Relaxed crystal structures

Ga2Al4O8(O2) (Pnnm), relaxed in r2SCAN+rVV10:
{"group": "Pnnm", "cell": {"a": 7.821, "b": 8.33, "c": 5.868}, "sites": [["Ga", "4g", 0.1985, 0.2793, 0], ["Al", "4e", 0, 0, 0.2492], ["Al", "4g", 0.2076, 0.7004, 0], ["O", "4g", 0.006, 0.587, 0], ["O", "4g", 0.1024, 0.8846, 0], ["O", "4g", 0.3825, 0.4054, 0], ["O", "8h", 0.1757, 0.1606, 0.2555]]}

AlVO4 (R-3), relaxed in r2SCAN+rVV10:
{"group": "R-3", "cell": {"a": 4.835, "c": 20.834}, "sites": [["Al", "6c", 0, 0, 0.3329], ["V", "6c", 0, 0, 0.0816], ["O", "6c", 0, 0, 0.157], ["O", "18f", 0.3446, -0.0013, 0.0501]]}

Al2Cr2O9 (P-3m1), relaxed in r2SCAN+rVV10:
{"group": "P-3m1", "cell": {"a": 5.525, "c": 8.288}, "sites": [["Al", "2c", 0, 0, 0.2018], ["Cr", "2d", "1/3", "2/3", 0.3518], ["O", "1a", 0, 0, 0], ["O", "2d", "1/3", "2/3", 0.5408], ["O", "6i", 0.1699, 0.8301, 0.2856]]}

PbAlSbO6 (P312), relaxed in r2SCAN+rVV10:
{"group": "P312", "cell": {"a": 5.375, "c": 4.565}, "sites": [["Al", "1a", 0, 0, 0], ["Sb", "1c", "1/3", "2/3", 0], ["Pb", "1e", "2/3", "1/3", 0], ["O", "6l", 0.3043, 0.3265, 0.2166]]}

TlAl3V4O16 (R-3), relaxed in r2SCAN+rVV10:
{"group": "R-3", "cell": {"a": 9.536, "c": 23.394}, "sites": [["Tl", "6c", 0, 0, 0.2381], ["Al", "18f", 0.1914, 0.3401, -0.0051], ["V", "6c", 0, 0, 0.0761], ["V", "18f", 0.4741, -0.0769, 0.0721], ["O", "6c", 0, 0, 0.1482], ["O", "18f", 0.5003, -0.0626, 0.1382], ["O", "18f", 0.1581, -0.0123, 0.0465], ["O", "18f", 0.68, 0.0221, 0.0378], ["O", "18f", 0.4732, 0.1181, 0.0566], ["O", "18f", 0.2675, 0.7794, 0.0531]]}

YAl3V4O16 (R-3), no spin, relaxed in r2SCAN+rVV10:
{"group": "R-3", "cell": {"a": 9.79, "c": 20.756}, "sites": [["Y", "6c", 0, 0, 0.2783], ["Al", "18f", 0.1855, 0.322, -0.0036], ["V", "6c", 0, 0, 0.0875], ["V", "18f", 0.4811, -0.0767, 0.0725], ["O", "6c", 0, 0, 0.1673], ["O", "18f", 0.4887, -0.0616, 0.1471], ["O", "18f", 0.153, -0.017, 0.0528], ["O", "18f", 0.6985, 0.0284, 0.0498], ["O", "18f", 0.4654, 0.0949, 0.0503], ["O", "18f", 0.2708, 0.7767, 0.0466]]}

BiAlGeO6 (P312), relaxed in r2SCAN+rVV10:
{"group": "P312", "cell": {"a": 4.904, "c": 4.442}, "sites": [["Bi", "1a", 0, 0, 0], ["Al", "1d", "1/3", "2/3", 0.5], ["Ge", "1f", "2/3", "1/3", 0.5], ["O", "6l", 0.3575, 0.0002, 0.2704]]}

MgPdAl6V8O32 (R3), relaxed in r2SCAN+rVV10:
{"group": "R3", "cell": {"a": 9.773, "c": 20.806}, "sites": [["Pd", "3a", 0, 0, 0.3326], ["Mg", "3a", 0, 0, 0.6678], ["Al", "9b", 0.1641, 0.3279, 0.0004], ["Al", "9b", 0.8334, 0.6668, -0.0005], ["V", "3a", 0, 0, 0.0819], ["V", "3a", 0, 0, 0.9182], ["V", "9b", 0.5031, 0.0022, 0.0823], ["V", "9b", 0.4992, 0.0027, 0.9176], ["O", "3a", 0, 0, 0.1575], ["O", "3a", 0, 0, 0.8427], ["O", "9b", 0.5064, 0.0042, 0.1578], ["O", "9b", 0.498, 0.0049, 0.842], ["O", "9b", 0.1705, 0.0005, 0.05], ["O", "9b", 0.8292, -0.0006, 0.95], ["O", "9b", 0.6735, 0.0017, 0.0493], ["O", "9b", 0.3275, 0.0005, 0.9507], ["O", "9b", 0.4884, 0.1618, 0.0532], ["O", "9b", 0.3215, 0.8288, 0.052], ["O", "9b", 0.5094, 0.8304, 0.9476], ["O", "9b", 0.6723, 0.1631, 0.9471]]}

LiBiAl6V8O32 (R3), relaxed in r2SCAN+rVV10:
{"group": "R3", "cell": {"a": 9.814, "c": 20.902}, "sites": [["Bi", "3a", 0, 0, 0.3298], ["Li", "3a", 0, 0, 0.6686], ["Al", "9b", 0.1595, 0.3184, 0.0004], ["Al", "9b", 0.8299, 0.6599, -0.0005], ["V", "3a", 0, 0, 0.0824], ["V", "3a", 0, 0, 0.9185], ["V", "9b", 0.5065, 0.0105, 0.0826], ["V", "9b", 0.5051, 0.0145, 0.9163], ["O", "3a", 0, 0, 0.158], ["O", "3a", 0, 0, 0.8434], ["O", "9b", 0.5126, 0.0125, 0.1577], ["O", "9b", 0.5013, 0.0176, 0.8411], ["O", "9b", 0.1704, 0.0031, 0.0503], ["O", "9b", 0.8322, 0.003, 0.9504], ["O", "9b", 0.6716, 0.0018, 0.0474], ["O", "9b", 0.3291, 0.0004, 0.952], ["O", "9b", 0.4889, 0.1646, 0.0545], ["O", "9b", 0.3205, 0.8345, 0.0526], ["O", "9b", 0.5186, 0.8394, 0.9445], ["O", "9b", 0.6758, 0.1678, 0.9453]]}

MgNiAl6V8O32 (R3), relaxed in r2SCAN+rVV10:
{"group": "R3", "cell": {"a": 9.707, "c": 20.816}, "sites": [["Ni", "3a", 0, 0, 0.3332], ["Mg", "3a", 0, 0, 0.668], ["Al", "9b", 0.1665, 0.3326, 0.0005], ["Al", "9b", 0.8336, 0.6672, -0.0004], ["V", "3a", 0, 0, 0.0817], ["V", "3a", 0, 0, 0.9182], ["V", "9b", 0.5007, 0.9976, 0.0822], ["V", "9b", 0.4971, 0.9982, 0.918], ["O", "3a", 0, 0, 0.1572], ["O", "3a", 0, 0, 0.8427], ["O", "9b", 0.5023, 0.999, 0.1577], ["O", "9b", 0.497, 0.9992, 0.8425], ["O", "9b", 0.171, -0.0012, 0.05], ["O", "9b", 0.8269, -0.0023, 0.9498], ["O", "9b", 0.6743, 0.0017, 0.0499], ["O", "9b", 0.3267, 0.0001, 0.9503], ["O", "9b", 0.4878, 0.1594, 0.0531], ["O", "9b", 0.3227, 0.82, 0.0501], ["O", "9b", 0.4985, 0.8215, 0.9503], ["O", "9b", 0.6706, 0.1608, 0.9474]]}

MgNiAl6V6O24(AsO4)2 (R3), relaxed in r2SCAN+rVV10:
{"group": "R3", "cell": {"a": 9.668, "c": 20.735}, "sites": [["Ni", "3a", 0, 0, 0.3327], ["Mg", "3a", 0, 0, 0.6689], ["Al", "9b", 0.1654, 0.3309, 0.0004], ["Al", "9b", 0.8345, 0.6687, -0.0003], ["As", "3a", 0, 0, 0.0857], ["As", "3a", 0, 0, 0.9141], ["V", "9b", 0.5016, 0.9974, 0.0828], ["V", "9b", 0.4959, 0.9978, 0.9174], ["O", "3a", 0, 0, 0.1628], ["O", "3a", 0, 0, 0.837], ["O", "9b", 0.5009, 0.995, 0.1583], ["O", "9b", 0.4981, 1.0035, 0.8417], ["O", "9b", 0.1649, -0.0007, 0.0501], ["O", "9b", 0.8335, -0.0016, 0.9496], ["O", "9b", 0.6759, 0.001, 0.0495], ["O", "9b", 0.325, 0.0003, 0.9506], ["O", "9b", 0.4853, 0.1579, 0.0536], ["O", "9b", 0.3227, 0.8205, 0.0501], ["O", "9b", 0.5, 0.8219, 0.9498], ["O", "9b", 0.6704, 0.1595, 0.9476]]}

MgNiAl6Nb2V6O32 (R3), relaxed in r2SCAN+rVV10:
{"group": "R3", "cell": {"a": 9.757, "c": 20.925}, "sites": [["Ni", "3a", 0, 0, 0.3335], ["Mg", "3a", 0, 0, 0.6681], ["Al", "9b", 0.168, 0.335, 0.0005], ["Al", "9b", 0.8321, 0.6648, -0.0008], ["Nb", "3a", 0, 0, 0.0874], ["Nb", "3a", 0, 0, 0.9119], ["V", "9b", 0.5009, 0.9973, 0.0816], ["V", "9b", 0.4974, 0.9983, 0.9184], ["O", "3a", 0, 0, 0.1689], ["O", "3a", 0, 0, 0.8305], ["O", "9b", 0.4981, 0.9991, 0.1568], ["O", "9b", 0.5015, 0.9992, 0.8431], ["O", "9b", 0.1788, -0.0013, 0.049], ["O", "9b", 0.8188, -0.0025, 0.9503], ["O", "9b", 0.676, 0.0028, 0.0513], ["O", "9b", 0.3257, -0.0004, 0.9485], ["O", "9b", 0.4889, 0.1573, 0.0513], ["O", "9b", 0.3235, 0.8202, 0.0497], ["O", "9b", 0.4978, 0.8233, 0.9518], ["O", "9b", 0.669, 0.1608, 0.948]]}

MgNiAl6V8O32 (P1), relaxed in r2SCAN+rVV10:
{"group": "P1", "cell": {"a": 8.922, "b": 8.924, "c": 8.915, "alpha": 65.95, "beta": 114.12, "gamma": 114.08}, "sites": [["Ni", "1a", 0.6655, 0.331, 0.3344], ["Mg", "1a", 0.8319, 0.6673, 0.1681], ["Al", "1a", 0.3323, 0.6666, 0.6676], ["Al", "1a", 0.3315, 0.1665, 0.1665], ["Al", "1a", 0.8336, 0.1668, 0.6688], ["Al", "1a", 0.167, 0.3332, 0.833], ["Al", "1a", 0.6671, 0.8334, 0.8331], ["Al", "1a", 0.1673, 0.833, 0.3328], ["V", "1a", 0.9195, 0.0847, 0.0813], ["V", "1a", 0.0828, 0.9206, 0.9167], ["V", "1a", 0.4171, 0.0811, 0.5812], ["V", "1a", 0.9189, 0.5787, 0.5853], ["V", "1a", 0.4166, 0.5828, 0.0806], ["V", "1a", 0.5823, 0.9178, 0.4195], ["V", "1a", 0.0835, 0.4187, 0.4191], ["V", "1a", 0.5779, 0.416, 0.918], ["O", "1a", 0.843, 0.1597, 0.1562], ["O", "1a", 0.1587, 0.8452, 0.8415], ["O", "1a", 0.3413, 0.1551, 0.6576], ["O", "1a", 0.8462, 0.6575, 0.66], ["O", "1a", 0.3398, 0.6567, 0.1562], ["O", "1a", 0.6571, 0.8407, 0.3451], ["O", "1a", 0.1598, 0.3419, 0.3455], ["O", "1a", 0.6537, 0.3436, 0.8397], ["O", "1a", 0.7756, 0.0497, 0.8759], ["O", "1a", 0.959, 0.8916, 0.2265], ["O", "1a", 0.1251, 0.2258, 0.0501], ["O", "1a", 0.2249, 0.9512, 0.1241], ["O", "1a", 0.0491, 0.125, 0.774], ["O", "1a", 0.8801, 0.785, 0.9376], ["O", "1a", 0.2795, 0.0499, 0.3798], ["O", "1a", 0.9507, 0.3768, 0.7259], ["O", "1a", 0.6078, 0.7277, 0.0412], ["O", "1a", 0.7211, 0.9512, 0.6199], ["O", "1a", 0.0634, 0.6197, 0.2844], ["O", "1a", 0.376, 0.2755, 0.9496], ["O", "1a", 0.4491, 0.8794, 0.7198], ["O", "1a", 0.1213, 0.7214, 0.5483], ["O", "1a", 0.2758, 0.5495, 0.8771], ["O", "1a", 0.6249, 0.2255, 0.5491], ["O", "1a", 0.7666, 0.5385, 0.388], ["O", "1a", 0.4523, 0.3736, 0.2277], ["O", "1a", 0.5495, 0.1254, 0.2751], ["O", "1a", 0.8722, 0.2749, 0.4501], ["O", "1a", 0.7178, 0.4352, 0.1261], ["O", "1a", 0.3808, 0.7786, 0.4521], ["O", "1a", 0.2237, 0.4505, 0.6232], ["O", "1a", 0.5492, 0.6222, 0.7791]]}

MgNiAl6V8O32 (R3), relaxed in r2SCAN+rVV10:
{"group": "R3", "cell": {"a": 9.671, "c": 21.88}, "sites": [["Ni", "3a", 0, 0, 0.3324], ["Mg", "3a", 0, 0, 0.7647], ["Al", "9b", 0.1653, 0.3301, 0.0001], ["Al", "9b", 0.8222, 0.6509, 0.0004], ["V", "3a", 0, 0, 0.0784], ["V", "3a", 0, 0, 0.9248], ["V", "9b", 0.4956, 0.9815, 0.079], ["V", "9b", 0.4995, 0.0011, 0.92], ["O", "3a", 0, 0, 0.1502], ["O", "3a", 0, 0, 0.8506], ["O", "9b", 0.5133, 0.9923, 0.1505], ["O", "9b", 0.491, 0.0011, 0.8478], ["O", "9b", 0.1726, 0, 0.048], ["O", "9b", 0.8306, -0.0001, 0.9525], ["O", "9b", 0.6759, 0.0052, 0.0467], ["O", "9b", 0.33, 0.0013, 0.9557], ["O", "9b", 0.4901, 0.1534, 0.057], ["O", "9b", 0.3127, 0.8106, 0.0496], ["O", "9b", 0.4997, 0.8224, 0.9526], ["O", "9b", 0.6724, 0.1564, 0.9461]]}
